Relaxed structures from a DFT study of an ordered monolayer of the thiol C18H38S (R-SH → RS* + H*, R = octadecyl, H* on a surface anion) on bare AlN(10-10)

They can include metastable forms, forms that only their symmetry keeps from distorting, and reference structures, such as a clean host or a free molecule. Many lattices were held, and may come from another functional. Learned potentials proposed many of the starting structures, and made any amorphous part.

A slab (24 Al, 36 C, 76 H, 24 N and 2 S atoms), relaxed in rev-vdW-DF2 with the first 24 atoms held:
162
Lattice="8.2133 4.3864 0 -2.3426 4.3864 0 0 0 54" pbc="T T F"
N 0.482 2.393 1
N 3.22 3.856 1
N 5.958 5.318 1
Al 1.306 0.851 1.201
Al 4.044 2.313 1.201
Al 6.782 3.775 1.201
Al -1.162 2.178 1.763
Al 1.576 3.64 1.763
N -2.057 3.853 1.84
Al 4.313 5.102 1.763
N 0.681 5.315 1.84
N 3.419 6.777 1.84
N -0.898 1.683 3.64
N 1.839 3.146 3.64
N 4.577 4.608 3.64
Al -0.01 0.019 3.68
Al 2.728 1.481 3.68
Al 5.466 2.944 3.68
Al 0.197 2.927 4.512
Al 2.935 4.389 4.512
N -0.699 4.605 4.535
Al 5.672 5.851 4.512
N 2.039 6.067 4.535
N 4.776 7.529 4.535
Al 4.095 2.196 6.348
Al 6.841 3.672 6.336
N 3.19 3.868 6.325
N 5.962 5.351 6.316
Al 1.369 0.746 6.355
N 0.467 2.423 6.363
Al 4.3 5.126 7.171
N 3.42 6.802 7.208
Al 1.568 3.671 7.285
N 0.655 5.343 7.264
Al 7.032 6.586 7.254
N 6.138 8.267 7.264
N 4.604 4.591 8.922
Al -0.013 0.034 9.044
Al 5.418 2.899 9.019
Al 2.8 1.504 9.101
N 1.856 3.158 9.135
N 7.277 6.065 9.105
Al 2.997 4.495 9.912
N -0.694 4.605 9.907
Al 5.579 5.826 9.921
N 2.074 6.058 9.909
N 4.771 7.529 9.908
Al 0.185 2.931 9.997
H -0.871 4.937 10.873
H 4.559 7.794 10.883
S 4.61 4.743 11.819
S 0.158 2.263 12.154
H 1.148 4.506 12.266
H 3.027 6.433 12.466
C 0.937 3.708 13.003
C 3.84 5.918 13.006
H 5.131 7.675 12.987
H 1.908 3.365 13.399
H -0.888 4.633 13.683
C 4.76 6.915 13.701
H 3.379 5.261 13.763
C 0.059 4.266 14.118
H 1.055 6.186 14.145
H 5.658 6.407 14.097
H 5.405 3.658 14.413
H -0.208 3.454 14.821
C 3.985 7.599 14.833
H 7.428 5.078 14.879
C 0.758 5.401 14.868
H 1.702 5.024 15.31
H 1.321 2.046 15.534
C 7.102 4.292 15.588
H 3.648 6.827 15.553
C 2.253 1.642 15.971
H 3.314 3.528 16.009
H 5.686 8.245 16.012
H 5.342 5.345 16.279
C 2.989 2.748 16.726
C 6.268 4.915 16.709
H -0.41 5.245 16.686
H -0.873 2.405 16.821
H 3.922 2.337 17.16
H 1.232 3.817 17.401
H 5.93 4.117 17.4
C 6.998 5.994 17.508
C 2.157 3.391 17.834
H -0.295 1.178 17.95
H 3.239 5.265 17.899
H 5.224 7.041 18.171
H 1.82 2.608 18.542
C 2.904 4.478 18.604
C 6.145 6.613 18.615
H -0.991 4.1 18.719
H 3.83 4.052 19.037
H 1.144 5.54 19.279
H 5.801 5.817 19.305
C -1.339 3.308 19.412
C 2.068 5.111 19.714
H 3.145 6.986 19.802
H -0.421 2.88 19.858
H 7.444 4.365 20.068
H 1.727 4.321 20.412
C 2.807 6.194 20.498
C 6.023 8.325 20.513
H 1.23 1.426 20.603
H 3.73 5.766 20.936
H 3.382 2.861 21.166
H 5.679 7.536 21.21
C 0.885 0.638 21.3
C 4.304 2.433 21.606
H 5.379 4.308 21.703
H -0.538 4.598 21.745
H -0.888 1.692 21.959
H 1.619 6.026 22.3
C 0.036 1.272 22.402
C 5.037 3.515 22.397
H 1.107 3.151 22.481
H 3.615 7.474 22.839
H 3.266 4.568 23.058
H 7.911 4.87 23.103
C 0.768 2.363 23.182
C 4.186 4.14 23.501
H 1.691 1.941 23.625
H 5.26 6.016 23.599
H -1.001 3.421 23.842
H 3.843 3.347 24.194
C -0.08 2.995 24.284
C 4.919 5.222 24.293
H 0.997 4.871 24.381
H 5.841 4.794 24.732
H -0.423 2.204 24.98
H 3.152 6.278 24.964
C 0.653 4.078 25.075
C 4.073 5.846 25.402
H 1.573 3.65 25.517
H 5.154 7.717 25.496
H 1.226 0.747 25.738
H 3.731 5.052 26.094
C -0.198 4.7 26.181
C 4.817 6.922 26.191
H 3.214 2.193 26.311
H 5.742 6.489 26.617
H 5.41 3.605 26.89
H -0.545 3.901 26.864
C 0.532 5.772 26.99
C 3.99 7.549 27.313
H 7.434 5.016 27.392
H 1.453 5.339 27.423
H 1.108 2.429 27.679
H 3.651 6.756 28.009
C 2.027 1.99 28.111
C 7.098 4.23 28.094
H 3.128 3.869 28.268
H 5.68 8.169 28.506
H 1.688 1.182 28.785
H 5.365 5.329 28.839
C 2.776 3.051 28.918
C 6.286 4.86 29.223
H 3.663 2.62 29.41
H 2.139 3.494 29.7
H 6.863 5.637 29.75
H 5.986 4.104 29.966

A slab (24 Al, 36 C, 76 H, 24 N and 2 S atoms), relaxed in rev-vdW-DF2 with the first 24 atoms held:
162
Lattice="-7.8182 1.4622 0 -0.3952 -5.8486 0 0 0 54" pbc="T T F"
N -2.651 -4.917 1
N -7.731 -1.993 1
N -4.993 -0.531 1
Al -6.907 -3.536 1.201
Al -4.17 -2.074 1.201
Al -1.432 -0.612 1.201
Al -1.557 -3.671 1.763
N -5.19 -3.458 1.84
N -2.452 -1.996 1.84
Al -6.638 -0.746 1.763
Al -3.9 0.716 1.763
N -7.532 0.928 1.84
N -1.293 -4.165 3.64
N -6.374 -1.241 3.64
N -3.636 0.221 3.64
Al -0.405 -5.829 3.68
Al -5.485 -2.905 3.68
Al -2.747 -1.443 3.68
Al -2.936 -4.384 4.512
N -6.57 -4.168 4.535
Al -0.198 -2.921 4.512
N -3.832 -2.706 4.535
N -1.094 -1.244 4.535
Al -5.279 0.003 4.512
Al -6.848 -3.646 6.346
Al -4.108 -2.187 6.345
N -7.754 -1.974 6.319
Al -1.38 -0.717 6.347
N -4.994 -0.505 6.323
N -2.668 -4.89 6.355
N -5.187 -3.443 7.226
Al -6.657 -0.712 7.185
N -7.563 0.96 7.236
Al -1.559 -3.649 7.259
N -2.467 -1.967 7.269
Al -3.919 0.732 7.264
N -6.363 -1.259 8.93
Al -5.524 -2.945 9.028
Al -8.173 -4.355 9.068
N -1.276 -4.151 9.094
Al -2.749 -1.437 9.062
N -3.653 0.217 9.132
N -6.572 -4.151 9.9
N -3.846 -2.71 9.904
N -1.069 -1.287 9.923
Al -5.416 0.052 9.901
Al -2.925 -4.363 9.988
Al -7.915 -1.461 9.955
H -4.042 -2.418 10.875
H -1.233 -0.936 10.885
S -6.391 -1.16 11.829
S -2.366 -4.701 12.142
H -4.773 -4.209 12.28
H -7.011 1.097 12.437
C -3.972 -4.428 13.01
C -6.892 0.159 13.007
H -1.219 -1.547 13.221
H -3.695 -2.349 13.535
H -3.835 0.465 13.498
H -6.022 0.278 13.671
C -0.311 -1.6 13.847
C -3.895 -3.311 14.046
H -6.034 -3.011 14.189
H -0.269 -2.626 14.257
H -0.644 -5.406 14.535
H -3.032 -3.49 14.715
C -5.183 -3.209 14.867
C -0.381 -0.565 14.975
H -2.53 -0.369 15.136
H -5.386 -4.19 15.342
H -4.965 -1.145 15.49
H -7.336 0.744 15.652
C -1.666 -0.568 15.799
C -5.133 -2.138 15.955
H -7.273 -1.877 16.169
H -1.84 -1.572 16.233
H -1.788 -4.38 16.471
H -4.256 -2.316 16.608
C -6.397 -2.09 16.812
C -2.016 -5.37 16.915
H -4.147 -5.022 17.074
H -6.583 -3.093 17.246
H -6.107 -0.059 17.504
H -1.166 -5.595 17.589
C -3.297 -5.264 17.741
C -6.328 -1.057 17.935
H -0.642 -2.197 18.108
H -3.14 -0.403 18.184
H -2.965 -3.231 18.405
H -5.471 -1.291 18.597
C -7.604 -0.971 18.769
C -3.205 -4.217 18.851
H -5.33 -3.845 19.028
H -7.828 -1.966 19.204
H -7.283 1.058 19.449
H -2.351 -4.46 19.514
C -4.478 -4.097 19.688
C -7.522 0.068 19.886
H -1.833 -1.037 20.047
H -4.327 0.763 20.127
H -4.131 -2.07 20.368
H -6.673 -0.177 20.554
C -0.983 -1.284 20.713
C -4.377 -3.058 20.805
H -6.502 -2.687 20.977
H -1.225 -2.274 21.151
H -1.046 -5.104 21.391
H -3.526 -3.312 21.468
C -5.651 -2.939 21.639
C -0.891 -0.245 21.829
H -3.017 0.12 22.004
H -5.897 -3.928 22.077
H -5.307 -0.913 22.323
H -0.038 -0.492 22.491
C -2.164 -0.132 22.664
C -5.555 -1.902 22.758
H -7.681 -1.527 22.92
H -2.406 -1.123 23.099
H -2.222 -3.955 23.35
H -4.708 -2.156 23.424
C -6.834 -1.785 23.586
C -2.462 -4.946 23.784
H -4.587 -4.586 23.958
H -7.084 -2.776 24.015
H -6.499 0.238 24.284
H -1.608 -5.198 24.443
C -3.735 -4.838 24.62
C -6.742 -0.755 24.711
H -1.051 -1.852 24.881
H -3.58 0.017 25.049
H -3.404 -2.815 25.32
H -5.893 -1.011 25.375
C -0.202 -2.112 25.543
C -3.647 -3.809 25.746
H -5.775 -3.453 25.897
H -0.446 -3.107 25.964
H -7.708 1.371 26.253
H -2.8 -4.064 26.412
C -4.931 -3.711 26.568
C -0.11 -1.091 26.676
H -2.241 -0.773 26.882
H -5.175 -4.71 26.98
H -4.626 -1.694 27.3
H -7.064 0.123 27.322
C -1.375 -1.012 27.53
C -4.865 -2.696 27.709
H -6.996 -2.37 27.831
H -1.589 -2.011 27.96
H -1.455 -4.84 28.231
H -4.025 -2.954 28.384
C -6.163 -2.623 28.513
C -1.292 0.015 28.66
H -6.395 -3.628 28.912
H -3.436 0.369 28.855
H -5.897 -0.6 29.295
H -0.439 -0.237 29.318
C -2.574 0.097 29.487
C -6.115 -1.617 29.662
H -2.805 -0.873 29.957
H -7.073 -1.579 30.205
H -2.89 -5 30.288
H -5.328 -1.88 30.387

A slab (24 Al, 36 C, 76 H, 24 N and 2 S atoms), relaxed in rev-vdW-DF2 with the first 24 atoms held:
162
Lattice="8.2133 4.3864 0 -2.3426 4.3864 0 0 0 54" pbc="T T F"
N 0.482 2.393 1
N 3.22 3.856 1
N 5.958 5.318 1
Al 1.306 0.851 1.201
Al 4.044 2.313 1.201
Al 6.782 3.775 1.201
Al -1.162 2.178 1.763
Al 1.576 3.64 1.763
N -2.057 3.853 1.84
Al 4.313 5.102 1.763
N 0.681 5.315 1.84
N 3.419 6.777 1.84
N -0.898 1.683 3.64
N 1.839 3.146 3.64
N 4.577 4.608 3.64
Al -0.01 0.019 3.68
Al 2.728 1.481 3.68
Al 5.466 2.944 3.68
Al 0.197 2.927 4.512
Al 2.935 4.389 4.512
N -0.699 4.605 4.535
Al 5.672 5.851 4.512
N 2.039 6.067 4.535
N 4.776 7.529 4.535
Al 1.365 0.744 6.348
Al 4.098 2.197 6.349
Al 6.839 3.668 6.34
N 3.195 3.871 6.327
N 5.957 5.347 6.324
N 0.465 2.42 6.352
Al 4.298 5.127 7.192
N 3.417 6.804 7.217
Al 1.562 3.67 7.263
N 0.652 5.341 7.251
Al 7.034 6.585 7.251
N 6.14 8.265 7.257
Al -0.013 0.027 9.038
N 4.596 4.589 8.961
Al 3.084 7.281 9.04
Al 2.791 1.502 9.082
N 1.85 3.152 9.102
N 7.297 6.067 9.091
Al 2.956 4.491 9.871
N -0.697 4.602 9.9
Al 5.621 5.825 9.938
N 2.058 6.048 9.894
N 4.791 7.512 9.89
Al 0.194 2.931 9.989
H -0.84 4.936 10.867
H 4.52 7.782 10.851
S 4.873 4.675 11.783
S 0.339 2.376 12.175
H 0.934 4.76 12.172
C 0.514 4.062 12.918
H 5.589 7.39 12.964
H -0.497 4.426 13.165
C 5.29 5.304 13.453
H 6.348 5.028 13.579
C 5.127 6.785 13.767
H 4.058 7.056 13.813
H 2.423 3.789 13.895
H 1.739 6.218 14.03
C 1.392 4.087 14.162
H 4.7 4.692 14.157
C 1.38 5.487 14.782
H 0.186 0.445 14.868
H 1.029 3.345 14.897
H -1.296 2.435 14.955
H 0.333 5.773 15.003
C 5.847 7.068 15.092
C 5.737 8.49 15.64
H 4.809 3.367 15.916
H 7.025 4.34 15.87
H 3.265 5.354 15.85
H 5.475 6.363 15.863
C 2.21 5.614 16.059
C 4.479 2.626 16.671
H -0.568 4.06 16.658
H 0.936 2.045 16.795
H 1.858 4.87 16.801
H 3.422 2.87 16.89
C -1.626 4.282 16.899
C 0.625 1.28 17.534
H 6.287 7.908 17.648
H 4.03 6.961 17.721
H -0.43 1.507 17.78
H 5.514 4.948 17.786
C 2.969 7.186 17.94
C 5.205 4.2 18.543
H 0.195 5.575 18.546
H 1.699 3.568 18.692
H 2.653 6.437 18.692
C 1.483 1.419 18.792
H 4.144 4.421 18.768
C 1.4 2.802 19.434
H 1.173 0.652 19.531
H 7.105 4.161 19.579
H 0.345 3.024 19.687
H 6.24 6.533 19.661
C 6.044 4.382 19.806
H 3.318 2.721 20.437
C 5.941 5.779 20.417
H 5.737 3.631 20.56
H 2.483 5.098 20.566
C 2.263 2.949 20.686
H 4.883 6 20.657
C 2.181 4.339 21.315
H -0.359 1.352 21.429
H 1.96 2.19 21.434
H -1.222 3.719 21.541
H 1.126 4.567 21.563
C 6.797 5.954 21.672
C -1.521 2.96 22.292
H 4.099 4.274 22.316
H 6.501 5.195 22.423
H 3.245 6.648 22.45
H 5.634 7.563 22.532
C 3.043 4.496 22.566
C 2.953 5.884 23.198
H 0.388 2.916 23.315
H 2.746 3.734 23.314
H -0.472 5.284 23.408
H 1.898 6.103 23.453
C -0.671 3.134 23.551
C -0.779 4.531 24.162
H 4.875 5.817 24.192
H -0.974 2.379 24.304
H 6.379 3.804 24.334
H 0.503 0.362 24.39
C 3.822 6.041 24.445
C 3.736 7.428 25.08
H 1.119 4.491 25.207
H 3.525 5.279 25.193
H 2.612 2.474 25.265
H 5.025 3.267 25.331
C 0.058 4.715 25.428
C 2.29 1.732 26.022
H 5.653 7.345 26.08
H 1.227 1.957 26.229
H -0.255 3.969 26.184
H 7.176 5.338 26.218
C 4.601 7.578 26.331
C 6.868 4.579 26.964
H 3.378 4.062 27.094
H 1.828 6.063 27.093
H 4.296 6.818 27.078
H 5.816 4.816 27.213
C 3.112 1.928 27.296
C 3.036 3.345 27.865
H -1.774 4.499 27.962
H -0.262 2.505 28.113
H 1.983 3.604 28.073
H 0.43 5.596 28.068
C 7.732 4.728 28.216
C -0.576 1.733 28.836
H 4.931 3.279 28.945
H 7.428 3.967 28.96
C 3.871 3.518 29.133
H 6.601 6.349 29.131
H 3.822 4.551 29.517
H 0.06 1.836 29.729
H 3.518 2.845 29.932

A slab (16 Al, 18 C, 38 H, 16 N and 1 S atoms), relaxed in rev-vdW-DF2 with the first 16 atoms held:
89
Lattice="-5.0804 2.9243 0 -0.3952 -5.8486 0 0 0 54" pbc="T T F"
N -4.994 -0.531 1
N -2.256 0.931 1
Al -4.17 -2.074 1.201
Al -1.432 -0.612 1.201
Al -1.557 -3.671 1.763
N -2.452 -1.996 1.84
Al -3.9 0.716 1.763
N -4.794 2.39 1.84
N -1.293 -4.165 3.64
N -3.636 0.221 3.64
Al -0.405 -5.829 3.68
Al -2.747 -1.443 3.68
Al -2.936 -4.384 4.512
Al -0.198 -2.921 4.512
N -3.832 -2.706 4.535
N -1.094 -1.244 4.535
Al -4.117 -2.18 6.344
N -5.001 -0.498 6.331
N -2.273 0.945 6.334
Al -1.367 -0.725 6.355
Al -1.578 -3.632 7.193
N -4.784 2.401 7.235
N -2.489 -1.956 7.255
Al -3.906 0.726 7.269
N -1.26 -4.182 8.941
Al -0.02 -0.029 9.038
Al -2.711 -1.423 9.091
N -3.648 0.227 9.172
Al -2.824 -4.381 9.937
N -3.805 -2.753 9.926
Al -0.333 -2.848 9.903
N -1.102 -1.207 9.91
H -4.01 -2.447 10.891
S -1.286 -4.028 11.844
H -2.435 -1.976 12.459
H -5.154 1.543 12.562
C -1.745 -2.662 12.981
C -0.506 -1.899 13.44
H -2.274 -3.114 13.837
H -4.826 0.313 13.812
H -4.718 -2.413 14.058
H -1.626 -0.193 14.155
C -0.83 -0.87 14.525
C -5.093 -2.963 14.942
H -3.881 2.208 15.261
H -1.247 -1.388 15.411
H -3.842 -0.538 15.614
H -1.151 -4.235 15.752
C -5.4 -1.974 16.067
C -4.203 -1.119 16.484
H -3.363 -1.782 16.772
H -0.697 -5.453 16.949
H -3.025 1.332 17.172
H -0.3 -2.454 17.362
C -4.517 -0.168 17.639
C -3.343 0.724 18.042
H -2.471 0.09 18.299
H -4.848 -0.756 18.517
H -2.623 -2.653 18.734
H -4.554 2.259 18.97
C -3.663 1.648 19.218
C -2.904 -3.276 19.605
H -2.008 -3.885 19.839
H -3.953 1.036 20.094
H -1.834 -0.785 20.303
H -4.134 -1.776 20.567
C -3.226 -2.37 20.794
C -2.086 -1.423 21.172
H -1.174 -2.015 21.386
H -3.488 -2.995 21.67
H -1.451 -4.766 21.888
H -3.33 0.042 22.17
C -2.408 -0.538 22.377
C -1.28 0.425 22.751
H -0.352 -0.152 22.937
H -2.647 -1.179 23.248
H -0.65 -2.937 23.495
H -2.925 -3.993 23.789
C -1.995 -4.566 23.976
C -0.874 -3.597 24.356
H -5.025 -1.244 24.549
H -1.822 0.623 24.837
H -4.934 1.837 25.107
H -2.135 -2.176 25.39
C -1.201 -2.74 25.58
C -5.158 1.155 25.945
H -4.228 0.612 26.183
H -1.417 -3.402 26.439
H -0.339 -1.154 26.82

A slab (16 Al, 18 C, 38 H, 16 N and 1 S atoms), relaxed in rev-vdW-DF2 with the first 16 atoms held:
89
Lattice="5.4756 2.9243 0 -2.3426 4.3864 0 0 0 54" pbc="T T F"
N 0.482 2.393 1
N 3.22 3.856 1
Al 1.306 0.851 1.201
Al 4.044 2.313 1.201
Al -1.162 2.178 1.763
Al 1.576 3.64 1.763
N -2.057 3.853 1.84
N 0.681 5.315 1.84
N -0.898 1.683 3.64
N 1.839 3.146 3.64
Al -0.01 0.019 3.68
Al 2.728 1.481 3.68
Al 0.197 2.927 4.512
Al 2.935 4.389 4.512
N -0.699 4.605 4.535
N 2.039 6.067 4.535
Al 4.103 2.203 6.347
N 0.469 2.418 6.34
N 3.208 3.878 6.329
Al 1.367 0.738 6.351
Al 1.569 3.672 7.226
Al 4.29 5.126 7.227
N 0.673 5.345 7.241
N 3.398 6.802 7.241
Al 0.035 0.022 9.072
Al 2.706 1.446 9.073
N 1.857 3.14 9.052
N 4.572 4.593 9.054
Al 0.145 3.028 9.732
N -0.692 4.594 9.909
N 2.055 6.046 9.874
Al 2.933 4.389 9.981
H 1.866 6.364 10.846
H -0.107 1.82 12.003
S 3.137 3.732 12.118
H -1.388 3.891 12.41
C -0.929 1.798 12.76
C -1.254 3.203 13.264
H -0.522 1.191 13.585
H 0.844 3.57 13.643
H 2.165 1.433 13.803
H 3.264 6.103 13.815
C -0.119 3.684 14.173
C -0.219 5.126 14.665
H -0.063 3.009 15.049
H 1.151 0.909 15.167
H 1.879 5.167 15.154
H 3.442 3.178 15.258
C 0.92 5.438 15.636
C 3.343 2.496 16.126
H 0.833 4.767 16.515
H 2.397 2.78 16.625
H 3.115 6.803 16.574
H -0.723 1.909 16.793
C 4.516 2.701 17.086
C 4.653 4.119 17.634
H 2.075 6.379 17.933
H 1.298 1.067 18.046
H 3.722 4.405 18.162
H 0.626 3.486 18.303
C 0.369 1.356 18.577
C 0.526 2.767 19.14
H 0.27 0.637 19.415
H 2.648 2.614 19.539
H -0.398 3.057 19.676
H 1.999 5.043 19.798
C 1.726 2.913 20.075
C 1.901 4.323 20.635
H 1.624 2.196 20.915
H 4.025 4.159 21.016
H 0.984 4.621 21.179
H 3.416 6.585 21.31
C 3.109 4.456 21.561
C 3.291 5.86 22.138
H 3.009 3.73 22.393
H -0.075 2.719 22.561
H 2.368 6.164 22.666
H -0.686 5.171 22.834
C -0.993 3.042 23.089
C -0.782 4.443 23.663
H -1.128 2.324 23.923
H 1.342 4.247 23.987
H 0.659 0.363 24.229
H 3.097 2.308 24.367
C 0.448 4.542 24.565
C 0.654 5.934 25.16
H 0.36 3.8 25.381
H 2.14 1.843 25.788
H 1.561 5.979 25.782

A slab (16 Al, 18 C, 38 H, 16 N and 1 S atoms), relaxed in rev-vdW-DF2 with the first 16 atoms held:
89
Lattice="5.4756 2.9243 0 -2.3426 4.3864 0 0 0 54" pbc="T T F"
N 0.482 2.393 1
N 3.22 3.856 1
Al 1.306 0.851 1.201
Al 4.044 2.313 1.201
Al -1.162 2.178 1.763
Al 1.576 3.64 1.763
N -2.057 3.853 1.84
N 0.681 5.315 1.84
N -0.898 1.683 3.64
N 1.839 3.146 3.64
Al -0.01 0.019 3.68
Al 2.728 1.481 3.68
Al 0.197 2.927 4.512
Al 2.935 4.389 4.512
N -0.699 4.605 4.535
N 2.039 6.067 4.535
Al 1.371 0.748 6.344
N 0.491 2.431 6.331
N 3.189 3.868 6.335
Al 4.096 2.194 6.352
Al -1.173 2.205 7.177
N -2.057 3.877 7.209
Al 1.564 3.667 7.286
N 0.654 5.34 7.275
N -0.876 1.668 8.933
Al 5.43 2.904 9.015
Al 0.451 5.876 9.11
N 1.848 3.145 9.188
Al 0.136 2.875 9.923
Al 2.995 4.511 9.925
N -0.698 4.579 9.917
N 2.068 6.068 9.898
H -0.885 4.846 10.895
H 2.676 7.047 11.825
S -0.951 2.115 11.937
C 4.9 3.382 12.646
H 2.785 3.075 12.917
H 0.353 0.524 13.236
H 1.43 5.221 13.169
C 3.714 2.969 13.513
C 1.453 5.918 14.029
H 3.605 3.669 14.361
H 1.691 1.526 14.513
H 2.423 5.751 14.534
H 0.084 3.506 14.568
C 0.305 5.619 14.99
C 0.208 4.166 15.449
H 2.742 1.888 15.878
H 1.157 3.865 15.934
H -1.902 4.234 15.914
H 4.31 4.745 16.108
C -0.956 3.953 16.417
C -1.077 2.53 16.956
H -0.853 4.653 17.269
H 2.274 5.537 17.358
H -0.144 2.253 17.484
H 3.002 3.136 17.637
C 3.207 5.274 17.894
C 3.078 3.865 18.468
H 3.286 6.001 18.728
H 0.951 3.968 18.847
H 4.005 3.601 19.013
H 1.654 1.564 19.136
C 1.876 3.7 19.395
C 1.736 2.291 19.968
H 1.952 4.429 20.226
H -0.388 2.415 20.367
H 2.664 2.022 20.509
H -2.056 4.388 20.614
C 0.539 2.129 20.902
C 0.389 0.714 21.457
H 0.631 2.845 21.742
H 3.745 3.776 21.87
H -1.024 4.81 21.983
H 2.051 5.744 22.094
C 4.672 3.479 22.399
C 2.167 6.447 22.943
H 4.774 4.189 23.244
H 2.396 2.221 23.366
H 3.095 6.141 23.461
H 0.68 4.18 23.572
C 3.32 1.908 23.89
C 0.793 4.875 24.425
H 3.437 2.609 24.74
H 1.003 0.662 24.843
H 1.712 4.559 24.952
C -0.412 4.745 25.356
H -0.546 3.709 25.707
H -0.299 5.389 26.244

A slab (40 Al, 36 C, 76 H, 40 N and 2 S atoms), relaxed in rev-vdW-DF2 with the first 40 atoms held:
194
Lattice="-1.9475 10.235 0 -7.8182 1.4622 0 0 0 54" pbc="T T F"
N -2.256 0.931 1
N -7.336 3.856 1
N -4.598 5.318 1
N -1.861 6.78 1
N -6.941 9.704 1
Al -6.512 2.313 1.201
Al -3.774 3.775 1.201
Al -1.037 5.237 1.201
Al -6.117 8.161 1.201
Al -3.379 9.623 1.201
Al -1.162 2.178 1.763
N -4.794 2.39 1.84
N -2.057 3.852 1.84
Al -6.243 5.102 1.763
Al -3.505 6.564 1.763
N -7.137 6.777 1.84
N -4.399 8.239 1.84
Al -8.585 9.489 1.763
Al -5.847 10.951 1.763
N -9.48 11.163 1.84
N -0.898 1.683 3.64
N -5.979 4.608 3.64
N -3.241 6.07 3.64
N -8.321 8.994 3.64
N -5.583 10.456 3.64
Al -0.01 0.019 3.68
Al -5.09 2.944 3.68
Al -2.352 4.406 3.68
Al -7.433 7.33 3.68
Al -4.695 8.792 3.68
Al -2.541 1.465 4.512
N -6.175 1.681 4.535
N -3.437 3.143 4.535
Al -7.621 4.389 4.512
Al -4.884 5.851 4.512
N -8.517 6.067 4.535
Al -2.146 7.314 4.512
N -5.78 7.529 4.535
N -3.042 8.991 4.535
Al -7.226 10.238 4.512
N -2.243 0.956 6.334
Al -6.467 2.209 6.344
Al -3.709 3.656 6.348
N -7.375 3.876 6.332
N -4.609 5.331 6.316
Al -6.054 8.053 6.341
N -6.954 9.723 6.32
Al -0.981 5.12 6.362
N -1.873 6.81 6.365
Al -3.311 9.505 6.358
Al -3.9 0.74 7.183
N -4.815 2.394 7.208
Al -6.27 5.135 7.179
Al -3.534 6.558 7.24
N -7.142 6.821 7.237
N -4.41 8.239 7.24
Al -8.581 9.533 7.237
Al -1.184 2.213 7.287
N -2.08 3.885 7.258
N -9.489 11.205 7.279
N -5.995 4.577 8.927
N -5.543 10.427 8.947
Al -5.048 2.952 9.006
Al -2.342 4.355 9.144
N -3.286 6.03 9.112
Al -7.461 7.287 9.065
Al -4.631 8.773 9.057
N -8.268 9.009 9.096
Al -2.001 10.233 9.121
N -0.909 1.688 9.192
Al -2.189 7.384 9.724
Al -2.672 1.525 9.905
N -6.155 1.668 9.897
N -3.48 3.139 9.913
Al -7.609 4.529 9.904
Al -4.97 5.756 9.932
N -8.524 6.092 9.907
N -5.756 7.484 9.916
N -3.025 8.947 9.932
Al -7.136 10.287 9.9
H -6.242 2.019 10.862
H -5.907 7.809 10.884
S -6.102 4.695 11.856
S -5.876 10.324 11.863
H -8.811 10.356 12.133
H -1.159 3.492 12.288
H -7.297 6.75 12.373
H -5.203 1.97 12.725
C -7.114 5.811 12.921
C -7.01 11.158 13.043
C -8.339 10.409 13.136
C -8.44 5.126 13.241
H -3.312 8.819 13.163
H -3.383 3.663 13.375
H -8.148 9.363 13.444
H -8.244 4.134 13.689
H -1.706 5.476 13.732
H -7.571 1.873 13.763
H -6.531 6.028 13.831
H -4.557 0.943 14.021
C -9.336 11.066 14.092
C -1.539 4.469 14.164
C -2.851 8.857 14.17
H -5.659 8.69 14.346
C -2.887 3.768 14.359
H -2.664 7.806 14.472
H -5.663 3.626 14.59
H -2.702 2.736 14.722
H -4.039 10.539 14.823
H -4.038 5.501 14.956
H -1.049 4.627 15.145
H -8.889 11.137 15.102
C -3.824 9.504 15.156
C -3.823 4.481 15.335
C -5.142 8.747 15.325
H -7.926 8.647 15.54
C -5.142 3.738 15.559
H -4.928 7.7 15.621
H -7.913 3.584 15.786
H -4.923 2.708 15.908
H -3.332 9.6 16.145
H -6.241 10.447 16.098
H -6.281 5.454 16.229
H -3.309 4.62 16.307
C -6.065 9.386 16.365
C -7.411 8.679 16.52
C -6.073 4.418 16.565
H -2.373 7.174 16.697
C -7.398 3.678 16.761
H -7.239 7.621 16.803
H -2.358 2.107 16.925
H -7.191 2.639 17.09
H -5.549 9.412 17.345
H -8.481 10.4 17.28
H -5.557 4.515 17.54
H -8.52 5.395 17.451
C -8.329 9.336 17.552
C -1.87 7.188 17.683
C -8.337 4.347 17.764
C -1.86 2.164 17.913
H -4.654 7.116 17.883
H -1.716 6.125 17.958
H -4.649 2.04 18.108
H -1.678 1.114 18.219
H -2.96 8.904 18.428
H -7.824 9.349 18.537
H -2.996 3.872 18.602
C -2.79 7.846 18.712
H -7.84 4.41 18.752
C -2.801 2.827 18.919
C -4.139 7.14 18.863
C -4.134 2.096 19.087
H -3.964 6.08 19.135
H -6.908 7.016 19.089
H -6.911 1.963 19.311
H -3.94 1.046 19.384
H -5.241 8.84 19.624
H -2.28 7.877 19.693
H -5.254 3.8 19.807
H -2.296 2.899 19.901
C -5.054 7.784 19.904
C -5.06 2.752 20.111
C -6.392 7.061 20.068
H -1.345 5.501 20.246
C -6.395 2.027 20.289
H -6.205 6.009 20.36
H -1.352 0.481 20.477
H -8.153 11.215 20.6
H -7.489 8.769 20.821
H -4.533 7.82 20.88
H -7.487 3.751 21.005
H -4.543 2.812 21.088
C -7.318 7.71 21.098
C -8.667 7.002 21.235
C -7.319 2.698 21.306
H -3.645 5.434 21.393
C -0.852 0.537 21.463
H -8.499 5.949 21.532
H -5.602 10.668 21.665
H -2.635 9.723 21.778
H -1.951 7.258 21.946
H -1.959 2.266 22.134
H -6.813 7.733 22.083
C -1.788 6.204 22.244
H -6.812 2.741 22.289
C -3.134 5.49 22.368
C -1.783 1.224 22.463
C -5.068 10.739 22.627
H -3.003 4.457 22.731
H -4.919 9.71 22.996
H -3.807 6.008 23.07
H -1.294 6.242 23.232
H -3.781 1.024 23.338
H -1.275 1.296 23.442
